Relaxed point defects in GeSi5N8 (Pm)

Each is one defect in a periodic cell, named by the atoms that it adds and removes. Nearby atoms may have rearranged, and its site needn't be the most stable one. Unless it was free, the lattice is the bulk crystal's, which may come from another functional.

One interstitial He atom (Ge2HeN16Si10), relaxed in r2SCAN with the lattice free:
29
Lattice="0 5.8595 0 -3.82 0 6.654 7.7008 -14.6488 0.0045" pbc="T T T"
N 2.485 -2.93 0.273
N 2.52 0 0.269
Si 2.494 -4.397 1.189
Si 2.494 -1.463 1.189
Si 5.486 -10.252 1.533
Si 5.486 -7.327 1.533
N 6.334 -11.719 1.986
N 6.32 -8.79 2.024
N 3.886 -7.324 2.211
N 3.886 -4.396 2.211
N 1.047 -1.462 2.16
N 1.047 1.461 2.16
Si 0.247 -2.93 2.664
Si 0.247 0 2.677
Si 3.628 -10.252 3.916
Si 3.628 -7.327 3.916
N 2.808 -8.79 4.385
N 2.835 -5.86 4.417
N 0.089 -2.93 4.392
N 0.11 0 4.401
N -2.523 1.459 4.647
N -2.523 4.399 4.647
Ge -1.572 0 5.106
Ge -1.593 2.929 5.111
Si 1.463 -5.86 5.483
Si 1.446 -2.93 5.467
N 1.499 -7.33 6.438
N 1.499 -4.389 6.438
He -3.787 0 6.621
